Relaxed point defects in ZnTiN2 (Pm)

Each is one defect in a periodic cell, named by the atoms that it adds and removes. Nearby atoms may have rearranged, and its site needn't be the most stable one. Unless it was free, the lattice is the bulk crystal's, which may come from another functional.

Ti in place of one N atom (N47Ti25Zn24, charge +3), loosely relaxed in r2SCAN+rVV10:
96
Lattice="11.2973 0 -0.0086 5.6487 9.7934 -0.0043 5.6227 0 10.3676" pbc="T T T"
Ti 6.049 3.356 0.042
Zn 3.25 4.844 0.032
Zn 8.9 4.947 0.026
Ti 11.698 6.436 0.033
Zn 6.105 0.001 0.092
Ti 3.332 1.626 0.056
Ti 11.736 3.171 0.079
Ti 6.087 6.62 0.082
Ti 8.985 8.169 0.052
Ti 10.037 0 0.949
N 9.014 1.61 1.793
N 14.656 8.181 1.789
N 6.213 3.29 1.944
N 11.866 6.503 1.936
N 3.209 1.705 1.98
N 11.878 3.247 1.994
N 6.229 6.543 1.999
N 8.86 8.085 1.976
N 11.703 9.792 2.021
N 8.883 4.851 2.056
N 14.532 4.941 2.053
Ti 8.039 3.18 2.5
Ti 13.688 6.609 2.503
Zn 2.275 0 2.627
Zn 5.178 1.585 2.639
Ti 13.677 3.294 2.607
Zn 5.186 4.911 2.612
Zn 10.835 4.885 2.605
Ti 8.027 6.497 2.613
Zn 10.828 8.205 2.635
Zn 7.83 0.002 2.681
Zn 11.092 1.497 2.704
Zn 16.743 8.295 2.698
N 7.959 3.159 4.47
N 13.607 6.635 4.47
N 10.797 1.694 4.648
N 13.605 3.214 4.583
N 10.863 4.919 4.63
N 16.512 4.875 4.628
N 7.955 6.58 4.588
N 16.448 8.102 4.643
N 8.092 -0.001 4.669
N 13.72 0 4.658
N 5.101 1.692 4.703
N 10.754 8.1 4.698
Ti 8.967 1.625 5.179
Ti 14.57 1.622 5.236
Ti 6.102 3.253 5.154
Ti 11.722 3.285 5.166
Zn 8.939 4.852 5.191
Zn 14.588 4.94 5.19
Ti 11.75 6.54 5.154
Ti 17.369 6.509 5.162
Ti 8.924 8.171 5.237
Ti 14.618 8.169 5.175
Zn 6.125 0 5.354
Zn 11.76 0.001 5.396
N 8.935 1.763 7.077
N 6.192 3.289 7.072
N 11.769 3.329 7.059
N 11.843 6.505 7.072
N 17.42 6.466 7.056
N 14.584 8.031 7.072
N 14.515 1.755 7.175
N 8.862 4.849 7.221
N 14.511 4.946 7.219
N 8.869 8.037 7.176
N 11.73 0 7.334
N 6.154 0.001 7.378
Zn 8.145 0.001 7.6
Zn 5.155 1.658 7.66
Ti 13.558 3.346 7.67
Ti 7.912 6.447 7.675
Zn 10.806 8.137 7.652
Zn 10.848 1.625 7.822
Ti 7.97 3.241 7.756
Zn 10.79 4.931 7.811
Zn 16.44 4.863 7.806
Ti 13.621 6.554 7.757
Zn 16.497 8.17 7.817
Zn 19.235 9.792 7.782
Zn 11.963 9.792 9.42
N 13.448 3.379 9.625
N 19.102 6.419 9.622
N 7.89 3.148 9.745
N 13.541 6.646 9.745
N 8.238 0 9.771
N 16.382 1.577 9.908
N 10.762 1.781 9.86
N 16.461 4.763 9.863
N 10.81 5.029 9.868
N 16.413 8.013 9.855
N 10.739 8.217 9.916
N 19.536 9.792 9.889
Ti 14.459 1.797 10.149
Ti 20.115 7.998 10.15

Ti in place of one N atom (N47Ti25Zn24, charge +5), loosely relaxed in r2SCAN+rVV10:
96
Lattice="11.2973 0 -0.0086 5.6487 9.7934 -0.0043 5.6227 0 10.3676" pbc="T T T"
Ti 3.23 1.585 0.029
Ti 8.913 1.619 0.02
Ti 6.036 3.202 0.022
Ti 11.722 3.264 0.014
Zn 8.955 4.832 -0.003
Zn 3.236 4.865 0.038
Zn 6.121 0.002 0.119
Ti 11.787 6.523 0.058
Ti 14.655 8.185 0.076
Ti 6.688 8.692 1.087
N 8.592 8.137 1.733
N 6.254 6.746 1.773
N 8.901 1.707 1.938
N 3.277 1.77 1.917
N 11.826 3.207 1.935
N 6.194 3.384 1.928
N 8.888 4.917 2.025
N 11.851 6.483 1.986
N 14.482 8.132 1.963
N 5.971 0.052 2.071
N 14.525 4.923 2.061
Ti 8.002 3.283 2.541
Zn 7.827 0.074 2.643
Zn 10.834 1.537 2.563
Zn 5.262 1.737 2.649
Ti 13.627 3.285 2.561
Zn 10.82 4.852 2.618
Zn 5.169 5.004 2.585
Ti 7.992 6.508 2.558
Ti 13.652 6.533 2.618
Zn 11.084 8.17 2.728
Zn 3.111 0.027 2.771
Zn 16.187 8.66 2.836
N 7.95 3.216 4.504
N 13.578 3.209 4.516
N 7.918 6.622 4.505
N 13.796 0 4.619
N 10.771 1.667 4.581
N 10.844 4.866 4.649
N 16.526 4.974 4.595
N 13.579 6.597 4.598
N 5.114 1.768 4.687
N 10.746 8.061 4.71
N 16.375 8.135 4.695
N 13.717 9.789 4.702
Ti 8.947 1.639 5.167
Ti 14.573 1.657 5.208
Ti 11.722 3.228 5.169
Ti 6.104 3.335 5.156
Zn 8.908 4.915 5.208
Zn 14.599 4.876 5.194
Ti 11.715 6.472 5.204
Ti 17.374 6.576 5.205
Ti 8.911 8.158 5.246
Zn 11.804 0.034 5.32
Zn 6.08 0.051 5.277
Ti 14.563 8.175 5.275
N 14.484 1.712 7.1
N 8.913 1.751 7.083
N 11.812 3.255 7.072
N 6.208 3.363 7.059
N 11.812 6.448 7.133
N 17.496 6.512 7.104
N 11.768 0.012 7.245
N 14.537 4.846 7.227
N 8.842 4.91 7.241
N 8.892 8.059 7.152
N 14.558 8.061 7.212
N 6.06 0.062 7.305
Zn 8.006 0.032 7.515
Zn 10.83 8.138 7.478
Zn 16.398 1.796 7.551
Ti 13.582 3.244 7.748
Ti 7.98 3.274 7.74
Zn 10.766 4.816 7.747
Ti 13.639 6.46 7.692
Zn 10.83 1.568 7.805
Zn 16.467 4.927 7.808
Ti 19.268 6.529 7.79
Zn 16.55 8.208 7.771
Zn 19.229 9.782 7.833
Zn 5.953 0.155 9.268
N 7.894 3.16 9.727
N 13.507 3.171 9.733
N 13.581 6.521 9.655
N 10.664 1.665 9.848
N 16.32 1.803 9.762
N 10.773 4.808 9.799
N 19.265 6.619 9.775
N 16.471 8.071 9.837
N 16.524 4.92 9.851
N 19.403 9.748 9.872
N 10.958 8.161 10.035
N 13.499 9.693 10.03
Ti 14.642 8.104 10.149
Ti 11.714 6.374 10.211

Ti in place of one N atom (N47Ti25Zn24, charge +7), loosely relaxed in r2SCAN+rVV10:
96
Lattice="11.2973 0 -0.0086 5.6487 9.7934 -0.0043 5.6227 0 10.3676" pbc="T T T"
Zn 3.267 4.862 0.04
Zn 8.916 4.932 0.036
Ti 3.331 1.635 0.068
Ti 11.744 3.208 0.07
Ti 6.095 6.586 0.077
Ti 8.983 8.161 0.063
Zn 6.025 0.001 0.158
Ti 15.302 9.79 0.998
N 8.989 1.528 1.912
N 6.238 3.26 1.892
N 11.885 6.532 1.889
N 14.633 8.262 1.91
N 3.267 1.759 2.004
N 11.914 3.318 1.971
N 6.266 6.472 1.977
N 8.918 8.034 1.999
N 5.992 -0.001 2.09
N 8.886 4.85 2.071
N 14.536 4.944 2.068
Ti 8.016 3.184 2.495
Ti 13.663 6.608 2.494
Zn 5.192 4.826 2.585
Zn 10.841 4.965 2.579
Zn 5.237 1.654 2.677
Zn 10.724 2.01 2.721
Ti 13.7 3.304 2.656
Ti 8.052 6.49 2.663
Zn 16.369 7.777 2.718
Zn 10.887 8.138 2.673
Zn 2.925 0 2.786
Zn 7.739 0.004 2.807
N 7.937 3.157 4.453
N 13.584 6.637 4.452
N 10.776 1.689 4.61
N 10.868 4.902 4.605
N 16.517 4.89 4.602
N 16.426 8.105 4.606
N 8.044 0 4.743
N 13.804 -0.001 4.746
N 13.621 3.201 4.668
N 7.972 6.594 4.676
N 5.069 1.712 4.778
N 10.72 8.081 4.776
Ti 8.935 1.62 5.195
Ti 6.103 3.293 5.167
Ti 11.708 3.272 5.171
Zn 8.949 4.815 5.168
Zn 14.598 4.978 5.166
Ti 11.75 6.499 5.164
Ti 17.355 6.521 5.167
Ti 14.585 8.174 5.19
Zn 11.735 0.001 5.256
Ti 14.582 1.641 5.348
Zn 6.115 0.002 5.376
Ti 8.935 8.152 5.353
N 17.374 6.473 7.049
N 8.925 1.744 7.079
N 11.728 3.318 7.053
N 6.208 3.351 7.08
N 11.858 6.44 7.078
N 14.572 8.05 7.075
N 11.66 -0.001 7.197
N 8.877 4.79 7.191
N 14.525 5.004 7.188
N 14.558 1.784 7.428
N 8.91 8.005 7.434
N 11.854 9.792 7.417
Zn 5.315 1.674 7.527
Zn 10.962 8.119 7.514
Ti 13.501 3.482 7.611
Ti 7.85 6.306 7.614
Zn 8.181 0.002 7.687
Zn 13.457 0 7.671
Zn 10.828 1.61 7.811
Ti 7.984 3.212 7.775
Zn 10.764 4.916 7.826
Zn 16.413 4.875 7.822
Ti 13.635 6.581 7.774
Zn 16.476 8.182 7.804
Ti 14.59 1.768 9.457
Ti 20.242 8.028 9.454
Zn 11.921 9.789 9.494
N 13.512 3.358 9.574
N 19.161 6.439 9.568
N 8.211 0.001 9.834
N 10.767 1.749 9.842
N 7.896 3.155 9.759
N 13.544 6.641 9.759
N 16.418 8.046 9.836
N 13.922 0 9.887
N 16.483 4.81 9.858
N 10.833 4.986 9.862
N 16.371 1.56 10.03
N 10.723 8.24 10.052
Ti 11.704 3.316 10.345
Ti 17.353 6.478 10.34

Ti in place of one N atom (N47Ti25Zn24, charge -1), loosely relaxed in r2SCAN+rVV10:
96
Lattice="11.2973 0 -0.0086 5.6487 9.7934 -0.0043 5.6227 0 10.3676" pbc="T T T"
Ti 3.334 1.633 0.043
Zn 3.259 4.86 0.02
Zn 8.907 4.94 0.014
Ti 8.986 8.164 0.038
Zn 6.173 0.007 0.132
Ti 11.694 3.216 0.068
Ti 6.096 3.301 0.057
Ti 11.735 6.49 0.053
Ti 6.049 6.58 0.072
Ti 10.042 0 0.894
N 9.078 1.602 1.892
N 14.724 8.21 1.886
N 3.2 1.677 1.962
N 6.182 3.293 1.971
N 11.863 3.254 1.992
N 14.52 4.907 2.047
N 6.213 6.535 2
N 11.832 6.505 1.965
N 8.85 8.105 1.959
N 6.074 0.002 2.075
N 8.877 4.883 2.051
Ti 13.695 6.621 2.45
Ti 8.038 3.171 2.461
Zn 2.11 0 2.575
Zn 5.167 1.582 2.637
Ti 13.663 3.275 2.585
Zn 5.169 4.902 2.602
Zn 10.822 4.893 2.598
Ti 8.014 6.512 2.593
Zn 10.819 8.212 2.63
Zn 7.889 0.002 2.659
Zn 11.068 1.484 2.697
Zn 16.717 8.307 2.691
N 7.957 3.161 4.476
N 13.603 6.633 4.469
N 13.722 0.001 4.628
N 13.612 3.212 4.565
N 10.864 4.916 4.63
N 16.508 4.874 4.627
N 7.961 6.585 4.575
N 16.454 8.099 4.65
N 8.068 0.001 4.689
N 5.11 1.694 4.705
N 10.808 1.691 4.657
N 10.765 8.105 4.7
Ti 17.375 6.511 5.145
Ti 8.959 1.625 5.165
Ti 14.573 1.614 5.228
Ti 6.11 3.25 5.16
Ti 11.731 3.28 5.155
Zn 8.935 4.849 5.177
Zn 14.579 4.946 5.168
Ti 11.759 6.542 5.154
Ti 8.932 8.185 5.221
Ti 14.605 8.166 5.162
Zn 6.114 0.002 5.378
Zn 17.43 9.791 5.379
N 11.773 3.318 7.042
N 17.425 6.477 7.034
N 14.534 1.727 7.147
N 8.937 1.75 7.071
N 6.181 3.292 7.078
N 11.828 6.497 7.074
N 14.593 8.041 7.069
N 8.882 8.061 7.14
N 8.871 4.839 7.202
N 14.521 4.952 7.194
N 11.753 0.001 7.314
N 11.789 9.79 7.401
Ti 13.576 3.335 7.648
Zn 13.775 9.792 7.614
Zn 16.447 1.661 7.731
Ti 7.931 6.459 7.653
Ti 13.621 6.554 7.74
Zn 10.796 8.127 7.73
Zn 10.856 1.614 7.824
Ti 7.971 3.236 7.751
Zn 10.795 4.908 7.823
Zn 16.447 4.888 7.813
Zn 16.508 8.181 7.82
Zn 13.595 0 7.87
Zn 11.955 9.79 9.505
N 13.462 3.399 9.555
N 19.092 6.387 9.553
N 7.887 3.144 9.724
N 13.542 6.652 9.716
N 8.243 0.001 9.753
N 16.46 4.854 9.848
N 13.84 -0.001 9.927
N 16.403 1.618 9.916
N 10.764 1.748 9.851
N 10.814 4.943 9.857
N 16.414 8.056 9.851
N 10.743 8.168 9.921
Ti 20.105 7.943 10.244
Ti 14.46 1.839 10.255

Ti in place of one N atom (N47Ti25Zn24, charge -3), loosely relaxed in r2SCAN+rVV10:
96
Lattice="11.2973 0 -0.0086 5.6487 9.7934 -0.0043 5.6227 0 10.3676" pbc="T T T"
Ti 11.802 3.198 0.038
Zn 3.322 4.858 0.034
Zn 8.963 4.935 0.018
Ti 6.15 6.592 0.049
Ti 8.96 8.157 -0.007
Zn 11.758 9.789 0.021
Zn 0.584 0.001 0.164
N 3.549 1.634 1.836
N 6.306 3.508 1.837
N 11.954 6.297 1.824
N 8.866 1.771 1.878
N 11.86 3.215 1.947
N 14.516 8.021 1.88
N 9.188 8.181 1.871
N 6.202 6.569 1.957
N 6.014 0.005 2.063
N 14.554 4.741 2.075
N 8.908 5.045 2.064
N 17.324 9.792 2.075
Zn 7.944 0.001 2.547
Zn 5.562 1.89 2.492
Ti 8.067 3.389 2.538
Ti 13.713 6.402 2.527
Zn 11.204 7.911 2.491
Zn 10.754 1.604 2.621
Ti 13.671 3.02 2.604
Zn 10.839 4.81 2.61
Zn 5.182 4.984 2.635
Ti 8.02 6.745 2.593
Zn 16.409 8.188 2.619
Ti 4.018 0.01 2.906
Zn 12.927 0.039 3.477
N 5.045 1.675 4.49
N 7.893 3.237 4.484
N 13.537 6.569 4.483
N 10.694 8.108 4.495
N 8.05 0.002 4.58
N 13.541 3.155 4.583
N 10.831 4.915 4.638
N 7.9 6.655 4.568
N 10.691 1.738 4.669
N 16.494 4.881 4.654
N 16.337 8.057 4.664
Ti 11.67 6.57 5.148
Ti 14.502 1.454 5.208
Ti 8.87 1.633 5.175
Ti 6.027 3.216 5.161
Ti 11.708 3.265 5.21
Zn 14.537 4.853 5.172
Zn 8.884 4.956 5.169
Ti 17.367 6.539 5.213
Ti 14.521 8.165 5.163
Ti 8.854 8.348 5.216
Zn 6.05 0.002 5.256
Zn 17.361 9.776 5.506
N 11.799 6.533 7.049
N 8.884 1.72 7.078
N 6.143 3.262 7.062
N 11.796 3.301 7.13
N 17.444 6.482 7.139
N 14.529 8.066 7.066
N 6.099 0.001 7.186
N 14.562 1.725 7.152
N 8.867 4.883 7.198
N 14.508 4.907 7.199
N 8.92 8.072 7.156
N 17.305 9.783 7.419
Zn 13.573 0 7.701
Ti 7.953 3.264 7.702
Ti 13.631 3.257 7.69
Ti 7.99 6.532 7.694
Ti 13.603 6.525 7.701
Zn 5.186 1.561 7.807
Zn 10.783 1.637 7.81
Zn 10.792 4.935 7.776
Zn 16.434 4.858 7.778
Zn 16.424 8.142 7.818
Zn 10.836 8.233 7.802
Zn 13.584 9.791 7.757
N 13.586 6.568 9.643
N 7.948 3.227 9.651
N 13.623 3.241 9.674
N 19.286 6.556 9.676
N 13.733 -0.001 9.828
N 16.428 1.676 9.836
N 10.811 1.778 9.84
N 16.508 4.816 9.811
N 10.867 4.968 9.81
N 10.782 8.114 9.843
N 13.766 9.786 9.772
N 16.445 8.012 9.852
Ti 8.949 1.628 10.336
Ti 14.582 1.632 10.325
Ti 11.768 3.343 10.288
Ti 17.418 6.447 10.267
Ti 20.237 8.16 10.328

Ti in place of one N atom (N47Ti25Zn24, charge +2, atomic moments summing to 0.9 μB), loosely relaxed in r2SCAN+rVV10:
96
Lattice="11.2973 0 -0.0086 5.6487 9.7934 -0.0043 5.6227 0 10.3676" pbc="T T T"
Ti 6.053 3.345 0.039
Zn 3.251 4.849 0.034
Zn 8.899 4.944 0.028
Ti 11.702 6.446 0.029
Ti 8.982 8.168 0.046
Zn 6.13 0.002 0.096
Ti 3.329 1.626 0.05
Ti 11.728 3.185 0.081
Ti 6.078 6.606 0.082
Ti 10.072 0.001 0.927
N 9.034 1.633 1.83
N 14.676 8.167 1.827
N 6.214 3.28 1.942
N 11.871 6.515 1.931
N 6.076 -0.001 2.033
N 3.207 1.693 1.974
N 11.878 3.262 1.999
N 6.227 6.527 2
N 8.859 8.092 1.969
N 8.89 4.872 2.059
N 14.536 4.921 2.057
Ti 8.046 3.186 2.496
Ti 13.699 6.605 2.497
Zn 5.178 1.576 2.635
Ti 13.676 3.285 2.603
Zn 5.187 4.893 2.61
Zn 10.839 4.904 2.601
Ti 8.025 6.503 2.609
Zn 10.83 8.215 2.629
Zn 7.868 9.79 2.595
Zn 7.869 0.003 2.663
Zn 11.076 1.513 2.701
Zn 16.733 8.28 2.694
N 7.957 3.163 4.477
N 13.606 6.632 4.477
N 13.715 0 4.642
N 13.605 3.211 4.581
N 10.862 4.921 4.63
N 16.51 4.873 4.629
N 7.953 6.581 4.587
N 16.449 8.098 4.646
N 8.089 0 4.671
N 5.1 1.691 4.701
N 10.797 1.697 4.653
N 10.753 8.102 4.695
Ti 8.963 1.627 5.176
Ti 14.566 1.617 5.23
Ti 6.101 3.25 5.154
Ti 11.723 3.286 5.166
Zn 8.937 4.855 5.191
Zn 14.585 4.937 5.189
Ti 11.749 6.542 5.153
Ti 17.37 6.508 5.164
Ti 8.92 8.176 5.228
Ti 14.615 8.168 5.17
Zn 6.123 0 5.352
Zn 11.763 0.001 5.389
N 8.931 1.763 7.075
N 6.186 3.287 7.071
N 11.768 3.328 7.059
N 11.837 6.506 7.07
N 17.42 6.467 7.057
N 14.581 8.03 7.069
N 14.511 1.749 7.163
N 8.859 4.853 7.221
N 14.507 4.942 7.218
N 8.865 8.044 7.16
N 11.728 0 7.323
N 6.147 0 7.378
Zn 8.137 0.001 7.599
Zn 5.146 1.658 7.675
Ti 13.559 3.337 7.676
Ti 7.914 6.457 7.682
Zn 10.796 8.137 7.665
Zn 10.845 1.621 7.823
Ti 7.965 3.243 7.755
Zn 10.787 4.93 7.811
Zn 16.437 4.864 7.807
Ti 13.617 6.551 7.755
Zn 16.494 8.174 7.818
Zn 19.226 9.792 7.817
Zn 11.96 9.792 9.433
N 13.449 3.376 9.623
N 19.101 6.419 9.62
N 7.889 3.147 9.737
N 13.54 6.648 9.736
N 8.239 0 9.758
N 16.395 1.596 9.902
N 10.759 1.77 9.858
N 16.458 4.781 9.858
N 10.809 5.011 9.862
N 16.411 8.024 9.854
N 10.748 8.196 9.907
N 19.526 9.792 9.892
Ti 14.477 1.801 10.197
Ti 20.13 7.991 10.193

Ti in place of one N atom (N47Ti25Zn24, charge +4, atomic moments summing to 0.9 μB), loosely relaxed in r2SCAN+rVV10:
96
Lattice="11.2973 0 -0.0086 5.6487 9.7934 -0.0043 5.6227 0 10.3676" pbc="T T T"
Ti 6.042 3.369 0.033
Zn 3.249 4.836 0.036
Zn 8.898 4.954 0.032
Ti 11.689 6.424 0.026
Zn 6.085 0 0.085
Ti 3.33 1.627 0.057
Ti 11.729 3.166 0.077
Ti 6.08 6.626 0.083
Ti 8.982 8.167 0.053
Ti 10.056 0.001 0.953
N 9.003 1.593 1.755
N 14.649 8.2 1.752
N 6.228 3.295 1.938
N 11.881 6.496 1.931
N 3.221 1.714 1.984
N 11.864 3.22 1.989
N 6.216 6.573 1.994
N 8.873 8.077 1.979
N 11.703 9.792 2.014
N 8.88 4.854 2.062
N 14.53 4.939 2.057
Ti 8.039 3.185 2.505
Ti 13.69 6.606 2.503
Zn 2.361 0 2.647
Zn 5.188 1.587 2.645
Ti 13.671 3.292 2.606
Zn 5.189 4.919 2.611
Zn 10.838 4.874 2.605
Ti 8.023 6.501 2.614
Zn 10.84 8.202 2.641
Zn 7.827 0.002 2.679
Zn 11.098 1.483 2.737
Zn 16.748 8.311 2.732
N 7.96 3.158 4.463
N 13.608 6.637 4.461
N 13.601 3.212 4.581
N 10.864 4.917 4.627
N 16.513 4.876 4.623
N 7.951 6.583 4.588
N 8.097 0 4.662
N 13.719 0 4.666
N 5.1 1.694 4.706
N 10.793 1.691 4.66
N 10.752 8.099 4.702
N 16.445 8.104 4.656
Ti 8.963 1.625 5.189
Ti 14.569 1.626 5.242
Ti 6.102 3.255 5.155
Ti 11.72 3.286 5.173
Zn 8.939 4.854 5.189
Zn 14.588 4.94 5.186
Ti 11.75 6.537 5.153
Ti 17.367 6.508 5.17
Ti 8.924 8.168 5.245
Ti 14.614 8.169 5.183
Zn 6.131 0 5.345
Zn 11.76 0.001 5.408
N 8.933 1.763 7.084
N 6.193 3.29 7.073
N 11.769 3.331 7.065
N 11.844 6.503 7.072
N 17.421 6.463 7.063
N 14.582 8.03 7.079
N 14.517 1.761 7.187
N 8.861 4.847 7.22
N 14.51 4.948 7.216
N 8.871 8.032 7.189
N 11.726 0.001 7.346
N 6.16 -0.001 7.371
Zn 8.149 0.001 7.601
Zn 5.164 1.654 7.634
Zn 10.813 8.139 7.628
Ti 13.557 3.353 7.667
Ti 7.911 6.44 7.676
Zn 13.587 0 7.768
Zn 10.846 1.628 7.823
Ti 7.968 3.241 7.76
Zn 10.786 4.934 7.806
Zn 16.435 4.86 7.801
Ti 13.619 6.553 7.76
Zn 16.495 8.167 7.817
Zn 11.963 9.791 9.402
N 13.457 3.374 9.633
N 19.107 6.42 9.633
N 8.233 0 9.779
N 7.882 3.147 9.752
N 13.532 6.646 9.752
N 16.368 1.558 9.914
N 10.762 1.791 9.864
N 16.456 4.757 9.863
N 10.806 5.035 9.868
N 16.413 8.003 9.859
N 10.723 8.237 9.922
N 19.525 9.792 9.87
Ti 14.451 1.796 10.122
Ti 20.104 7.997 10.12

Ti in place of one N atom (N47Ti25Zn24, charge +6, atomic moments summing to 0.6 μB), loosely relaxed in r2SCAN+rVV10:
96
Lattice="11.2973 0 -0.0086 5.6487 9.7934 -0.0043 5.6227 0 10.3676" pbc="T T T"
Ti 6.086 3.318 -0.005
Zn 3.267 4.862 0.036
Zn 8.915 4.931 0.033
Ti 11.733 6.476 -0.01
Zn 6.098 0 0.142
Ti 3.339 1.631 0.063
Ti 11.741 3.207 0.076
Ti 6.09 6.586 0.082
Ti 8.99 8.163 0.057
Ti 15.339 9.791 1.061
N 8.979 1.539 1.916
N 6.246 3.264 1.909
N 11.895 6.527 1.905
N 14.625 8.253 1.914
N 3.263 1.75 1.997
N 11.903 3.296 1.981
N 6.256 6.496 1.987
N 8.913 8.042 1.991
N 5.993 -0.001 2.076
N 8.888 4.858 2.067
N 14.539 4.937 2.063
Ti 8.035 3.183 2.504
Ti 13.683 6.609 2.503
Ti 13.695 3.3 2.644
Zn 5.195 4.85 2.585
Zn 10.843 4.942 2.58
Zn 5.228 1.644 2.665
Zn 10.815 1.838 2.688
Ti 8.048 6.495 2.653
Zn 16.465 7.956 2.683
Zn 10.878 8.147 2.661
Zn 2.832 0 2.766
Zn 7.733 0.003 2.805
N 7.939 3.161 4.465
N 13.587 6.634 4.463
N 10.777 1.69 4.615
N 10.867 4.909 4.607
N 16.516 4.883 4.604
N 16.428 8.105 4.61
N 8.047 0 4.746
N 13.794 0 4.742
N 13.624 3.197 4.656
N 7.974 6.597 4.666
N 5.069 1.707 4.771
N 10.72 8.087 4.768
Ti 8.941 1.622 5.191
Ti 6.101 3.285 5.167
Ti 11.708 3.272 5.155
Zn 8.949 4.822 5.172
Zn 14.597 4.97 5.168
Ti 11.748 6.507 5.164
Ti 17.355 6.521 5.151
Ti 14.592 8.172 5.186
Zn 11.724 0.001 5.27
Ti 14.582 1.64 5.345
Ti 8.936 8.155 5.349
Zn 6.115 0.002 5.393
N 11.728 3.319 7.04
N 17.378 6.473 7.037
N 8.923 1.743 7.081
N 6.203 3.345 7.081
N 11.853 6.446 7.078
N 14.572 8.049 7.075
N 11.656 0 7.209
N 8.876 4.793 7.195
N 14.524 5.001 7.191
N 6.192 0 7.434
N 14.546 1.785 7.418
N 8.9 8.008 7.42
Zn 5.298 1.677 7.576
Ti 13.497 3.478 7.613
Ti 7.85 6.315 7.618
Zn 10.948 8.116 7.563
Zn 8.163 0 7.686
Zn 13.463 0.002 7.658
Zn 10.828 1.614 7.814
Ti 7.981 3.211 7.774
Zn 10.767 4.914 7.827
Zn 16.416 4.879 7.823
Ti 13.631 6.582 7.773
Zn 16.477 8.179 7.807
Ti 14.568 1.745 9.475
Ti 20.217 8.046 9.467
Zn 11.914 9.788 9.539
N 13.505 3.36 9.57
N 19.153 6.434 9.567
N 8.213 0 9.826
N 10.774 1.753 9.846
N 7.895 3.151 9.757
N 13.542 6.644 9.757
N 16.425 8.041 9.84
N 16.484 4.813 9.861
N 10.835 4.981 9.864
N 19.526 9.792 9.863
N 16.365 1.585 9.984
N 10.714 8.21 9.996

Ti in place of one N atom (N47Ti25Zn24, charge -2, atomic moments summing to 0.9 μB), loosely relaxed in r2SCAN+rVV10:
96
Lattice="11.2973 0 -0.0086 5.6487 9.7934 -0.0043 5.6227 0 10.3676" pbc="T T T"
Ti 11.787 3.209 0.03
Zn 3.319 4.856 0.043
Zn 8.961 4.934 0.029
Ti 6.137 6.583 0.04
Zn 11.764 9.789 0.017
Zn 6.232 9.791 0.155
N 3.526 1.644 1.825
N 6.309 3.508 1.833
N 11.96 6.295 1.824
N 9.177 8.168 1.85
N 8.865 1.773 1.883
N 11.875 3.209 1.937
N 6.22 6.58 1.947
N 14.512 8.021 1.882
N 5.997 0.007 2.064
N 11.683 0 2.074
N 14.561 4.747 2.085
N 8.913 5.044 2.077
Zn 7.936 0.003 2.548
Zn 5.546 1.9 2.486
Ti 8.067 3.387 2.542
Ti 13.716 6.406 2.539
Zn 11.197 7.903 2.485
Zn 10.758 1.601 2.62
Ti 13.676 3.033 2.615
Zn 10.848 4.806 2.612
Zn 5.192 4.991 2.63
Ti 8.025 6.743 2.611
Zn 16.409 8.194 2.617
Ti 4.012 0.002 2.866
Zn 12.929 0.03 3.482
N 5.043 1.691 4.49
N 7.892 3.227 4.492
N 13.537 6.573 4.493
N 10.693 8.102 4.487
N 8.047 0.002 4.579
N 13.54 3.16 4.589
N 10.838 4.912 4.641
N 16.493 4.885 4.65
N 7.898 6.647 4.584
N 10.692 1.738 4.667
N 16.335 8.055 4.662
Zn 6.046 0.004 5.25
Ti 14.513 1.469 5.208
Ti 8.873 1.627 5.174
Ti 6.026 3.225 5.162
Ti 11.706 3.264 5.215
Zn 8.887 4.944 5.18
Zn 14.538 4.858 5.179
Ti 17.361 6.537 5.211
Ti 11.67 6.567 5.152
Ti 14.521 8.167 5.168
Ti 8.864 8.339 5.211
Zn 17.357 9.777 5.503
N 8.874 1.73 7.078
N 14.561 1.724 7.148
N 6.151 3.263 7.064
N 11.8 3.299 7.133
N 11.801 6.531 7.054
N 17.455 6.488 7.134
N 8.914 8.07 7.148
N 14.526 8.061 7.073
N 6.092 0 7.18
N 8.866 4.879 7.209
N 14.511 4.911 7.206
N 17.307 9.786 7.414
Zn 13.573 0 7.706
Ti 7.952 3.263 7.715
Ti 13.633 3.259 7.693
Ti 7.99 6.531 7.7
Ti 13.601 6.526 7.71
Zn 13.575 9.79 7.749
Zn 5.184 1.561 7.803
Zn 10.783 1.637 7.801
Zn 10.793 4.931 7.774
Zn 16.439 4.863 7.771
Zn 16.428 8.145 7.809
Zn 10.832 8.232 7.797
N 7.941 3.214 9.677
N 13.624 3.24 9.677
N 13.581 6.576 9.664
N 19.28 6.553 9.679
N 16.427 1.68 9.836
N 10.814 1.773 9.834
N 16.505 4.824 9.808
N 10.862 4.961 9.811
N 16.454 8.014 9.844
N 10.78 8.111 9.84
N 13.77 9.785 9.766
N 19.383 9.792 9.824
Ti 8.964 1.621 10.321
Ti 14.583 1.631 10.329
Ti 11.77 3.342 10.286
Ti 17.418 6.448 10.274
Ti 14.598 8.161 10.338
Ti 20.237 8.16 10.33
